Relaxed structures: I-42d SiO2(100) on Fd-3m Lu2Ti2O7(110)

2 cells of SiO2(100) on 1 of Lu2Ti2O7(110), with [001] along [1-10]; the film is strained by +1.7% and −3.7% in the plane and +1.3% along its normal. The learned potential PET-MAD placed the film on the substrate, for up to three pairs of terminations. DFT then relaxed up to 6 Å on each side of the interface, with the rest of the substrate held and the rest of the film rigid, and the same atoms of each slab alone.

The interface (24 Lu, 148 O, 32 Si and 24 Ti atoms), relaxed in r2SCAN+rVV10:
228
Lattice="7.0265 0 0 0 9.937 0 0 0 56" pbc="T T F"
O 5.103 7.409 6.75
O 1.916 7.409 6.754
Ti 3.511 8.386 7.047
Lu 7.025 8.839 7.083
O 2.132 9.895 7.223
O 4.899 9.895 7.226
O 0.001 0.979 8.188
O 3.514 1.992 8.559
O 7.024 4.833 8.57
Ti 1.836 1.094 8.668
Ti 5.19 1.095 8.666
O 3.51 5.107 8.688
Lu 1.76 6.287 8.727
Lu 5.262 6.286 8.727
O 7.024 7.701 8.79
O 3.513 7.898 8.771
O 1.466 2.564 9.996
O 5.559 2.562 10.001
Ti 0 3.838 10.128
O 1.921 9.927 10.116
O 5.104 9.928 10.116
Lu 3.515 3.628 10.154
Ti 3.514 8.68 10.596
Lu 0.001 8.559 10.701
O 1.419 5.017 10.761
O 5.603 5.015 10.758
O 2.077 7.5 10.83
O 4.949 7.501 10.833
O 3.513 2.57 12.145
Lu 1.696 1.398 12.201
Lu 5.332 1.404 12.196
O 0 2.934 12.191
Ti 1.768 6.138 12.244
Ti 5.266 6.137 12.244
O 3.51 9.61 12.183
O 7.024 0.06 12.269
O 3.515 5.457 12.273
O 0.001 7.045 12.265
O 1.467 4.968 13.702
O 5.559 4.968 13.702
O 2.046 7.453 13.702
O 4.981 7.453 13.702
Ti 0 3.726 13.991
Lu 3.513 3.726 13.991
Lu 0 8.695 13.991
Ti 3.513 8.695 13.991
O 2.046 0 14.281
O 4.981 0 14.281
O 1.467 2.484 14.281
O 5.559 2.484 14.281
O 0 0.409 15.748
Ti 1.757 1.242 15.748
Ti 5.27 1.242 15.748
O 3.513 2.075 15.748
O 0 4.559 15.748
O 3.513 4.968 15.748
Lu 1.757 6.211 15.748
Lu 5.27 6.211 15.748
O 0 7.453 15.748
O 3.513 7.862 15.748
O 2.046 0 17.215
O 4.981 0 17.215
O 1.467 2.484 17.215
O 5.559 2.484 17.215
Ti 0 3.726 17.505
Lu 3.513 3.726 17.505
Lu 0 8.695 17.505
Ti 3.513 8.695 17.505
O 1.467 4.968 17.794
O 5.559 4.968 17.794
O 2.046 7.453 17.794
O 4.981 7.453 17.794
O 0 0 19.261
Lu 1.757 1.242 19.261
Lu 5.27 1.242 19.261
O 3.513 2.484 19.261
O 0 2.893 19.261
O 3.513 5.378 19.261
Ti 1.757 6.211 19.261
Ti 5.27 6.211 19.261
O 0 7.044 19.261
O 3.513 9.528 19.261
O 1.467 4.968 20.728
O 5.559 4.968 20.728
O 2.046 7.453 20.728
O 4.981 7.453 20.728
Ti 0 3.726 21.018
Lu 3.513 3.726 21.018
Lu 0 8.695 21.018
Ti 3.513 8.695 21.018
O 2.046 0 21.307
O 4.981 0 21.307
O 1.467 2.484 21.307
O 5.559 2.484 21.307
Ti 5.281 1.206 22.709
Lu 1.817 6.339 22.719
O 0.001 0.423 22.77
Ti 1.75 1.178 22.783
O 3.522 2.078 22.758
O 6.987 4.627 22.832
O 3.498 4.971 22.768
Lu 5.205 6.334 22.835
O 0.007 7.506 22.805
O 3.51 7.861 22.773
O 2.203 0.031 24.145
O 1.383 2.579 24.107
O 5.024 0.042 24.248
O 5.577 2.516 24.181
Lu 3.436 3.522 24.385
Ti 7.025 3.708 24.45
Lu 0.057 8.747 24.685
O 5 7.517 24.82
O 1.988 7.589 24.847
Ti 3.562 8.794 24.785
O 1.589 4.968 24.86
O 5.363 4.958 24.858
Lu 5.353 1.27 26.009
Ti 1.618 6.254 26.143
Ti 5.303 6.124 26.245
O 0.175 0.226 26.281
O 3.574 2.591 26.35
O 6.834 2.969 26.34
O 6.957 7.077 26.297
O 3.677 9.69 26.407
O 3.435 6.125 26.662
Lu 2.013 1.034 27.085
O 1.23 5.151 27.62
O 5.485 4.911 27.653
Ti 0.093 3.707 27.94
Lu 3.249 4.277 27.879
O 1.669 2.772 28.298
O 2.568 0.22 29.104
O 6.049 2.672 29.195
O 3.098 5.293 29.646
Si 3.667 0.32 30.186
O 4.842 9.094 30.16
O 4.132 1.774 30.684
Si 5.445 2.786 30.66
O 5.156 4.345 31.018
Si 3.796 5.233 31.03
Si 4.669 8.239 31.526
O 4.078 6.772 31.588
O 6.335 2.284 31.905
O 3.358 9.386 31.958
O 2.91 4.47 32.155
O 6.079 8.193 32.32
O 1.354 1.116 32.679
O 0.956 6.111 32.656
Si 2.218 9.802 33.147
Si 0.254 2.219 33.177
Si 0.185 7.412 33.209
Si 1.868 4.896 33.273
O 1.333 8.516 33.501
O 0.933 3.62 33.607
O 2.966 0.372 34.466
O 6.45 1.751 34.503
O 6.502 6.846 34.54
O 2.733 5.333 34.591
O 4.668 3.577 35.18
O 4.64 8.521 35.185
Si 5.535 2.326 35.73
Si 3.783 4.81 35.73
Si 5.535 7.294 35.73
Si 3.783 9.779 35.73
O 4.656 1.086 36.272
O 4.656 6.054 36.272
O 6.419 2.867 36.965
O 2.898 4.269 36.964
O 6.419 7.835 36.965
O 2.898 9.237 36.964
O 1.147 1.085 37.665
O 1.147 6.053 37.665
Si 0.27 2.326 38.205
Si 2.022 4.81 38.204
Si 0.27 7.294 38.205
Si 2.022 9.778 38.204
O 1.143 3.57 38.746
O 1.143 8.539 38.746
O 2.906 0.382 39.439
O 6.411 1.784 39.438
O 2.906 5.351 39.439
O 6.411 6.753 39.438
O 4.66 3.569 40.139
O 4.66 8.537 40.139
Si 5.535 2.326 40.679
Si 3.783 4.81 40.679
Si 5.535 7.294 40.679
Si 3.783 9.779 40.679
O 4.656 1.086 41.221
O 4.656 6.054 41.221
O 6.419 2.867 41.914
O 2.898 4.269 41.913
O 6.419 7.835 41.914
O 2.898 9.237 41.913
O 1.147 1.085 42.614
O 1.147 6.053 42.614
Si 0.27 2.326 43.153
Si 2.022 4.81 43.153
Si 0.27 7.294 43.153
Si 2.022 9.778 43.153
O 1.143 3.57 43.695
O 1.143 8.539 43.695
O 2.904 0.373 44.401
O 6.39 1.789 44.376
O 2.904 5.341 44.401
O 6.39 6.757 44.376
O 4.747 3.648 45.173
O 4.747 8.617 45.173
Si 3.82 4.872 45.635
Si 3.82 9.84 45.635
Si 5.601 2.367 45.663
Si 5.601 7.335 45.663
O 4.633 1.173 46.187
O 4.633 6.141 46.187
O 6.624 2.847 46.814
O 2.874 4.257 46.844
O 6.624 7.815 46.814
O 2.874 9.226 46.844
O 1.25 1.122 47.793
Si 1.674 4.597 47.807
O 1.25 6.09 47.793
Si 1.674 9.565 47.807
Si 0.039 2.223 48.3
Si 0.039 7.192 48.3
O 1.084 3.498 48.746
O 1.084 8.467 48.746
O 6.019 1.648 49.234
O 6.019 6.617 49.234

The strained slab of I-42d SiO2(100) alone (64 O and 32 Si atoms), relaxed in r2SCAN+rVV10:
96
Lattice="7.0265 0 0 0 9.937 0 0 0 33.6" pbc="T T F"
O 2.212 0.338 7.202
O 2.237 5.325 7.18
O 4.88 4.46 7.722
O 4.866 9.418 7.712
Si 3.552 0.485 7.887
Si 3.562 5.46 7.892
O 4.021 1.925 8.514
O 4.021 6.892 8.546
Si 4.671 3.336 8.862
Si 4.674 8.308 8.869
O 6.051 2.982 9.645
O 3.407 4.378 9.57
O 6.062 7.964 9.642
O 3.417 9.358 9.577
O 1.104 1.026 10.026
O 1.104 5.995 10.024
Si 0.212 2.304 10.543
Si 2.103 4.813 10.549
Si 0.217 7.276 10.541
Si 2.106 9.785 10.551
O 1.269 3.482 10.869
O 1.28 8.448 10.869
O 2.823 0.391 11.899
O 6.501 1.808 11.901
O 2.824 5.355 11.896
O 6.501 6.78 11.899
O 4.661 3.583 12.528
O 4.66 8.551 12.528
Si 5.538 2.341 13.083
Si 3.786 4.826 13.083
Si 5.538 7.31 13.083
Si 3.786 9.794 13.083
O 4.66 1.102 13.625
O 4.66 6.07 13.625
O 6.422 2.882 14.318
O 2.901 4.284 14.317
O 6.422 7.851 14.318
O 2.901 9.253 14.317
O 1.15 1.101 15.018
O 1.15 6.069 15.018
Si 0.273 2.342 15.558
Si 2.025 4.826 15.558
Si 0.273 7.31 15.558
Si 2.025 9.794 15.558
O 1.146 3.586 16.099
O 1.146 8.554 16.099
O 2.909 0.398 16.793
O 6.414 1.8 16.791
O 2.909 5.367 16.793
O 6.414 6.769 16.791
O 4.664 3.585 17.493
O 4.664 8.553 17.493
Si 5.538 2.341 18.032
Si 3.786 4.826 18.032
Si 5.538 7.31 18.032
Si 3.786 9.794 18.032
O 4.66 1.102 18.574
O 4.66 6.07 18.574
O 6.422 2.882 19.267
O 2.901 4.284 19.266
O 6.422 7.851 19.267
O 2.901 9.253 19.266
O 1.15 1.101 19.967
O 1.15 6.069 19.967
Si 0.273 2.342 20.507
Si 2.025 4.826 20.506
Si 0.273 7.31 20.507
Si 2.025 9.794 20.506
O 1.146 3.586 21.048
O 1.146 8.554 21.048
O 6.393 1.804 21.73
O 6.393 6.773 21.73
O 2.907 0.389 21.755
O 2.907 5.357 21.755
O 4.75 3.664 22.527
O 4.75 8.633 22.527
Si 5.604 2.383 23.017
Si 3.824 4.887 22.988
Si 5.604 7.351 23.017
Si 3.824 9.856 22.988
O 4.637 1.189 23.54
O 4.637 6.157 23.54
O 6.627 2.862 24.167
O 2.877 4.273 24.198
O 6.627 7.831 24.167
O 2.877 9.242 24.198
O 1.253 1.138 25.146
O 1.253 6.106 25.146
Si 1.677 4.613 25.16
Si 1.677 9.581 25.16
Si 0.042 2.239 25.653
Si 0.042 7.207 25.653
O 1.087 3.514 26.099
O 1.087 8.483 26.099
O 6.022 1.664 26.587
O 6.022 6.632 26.587
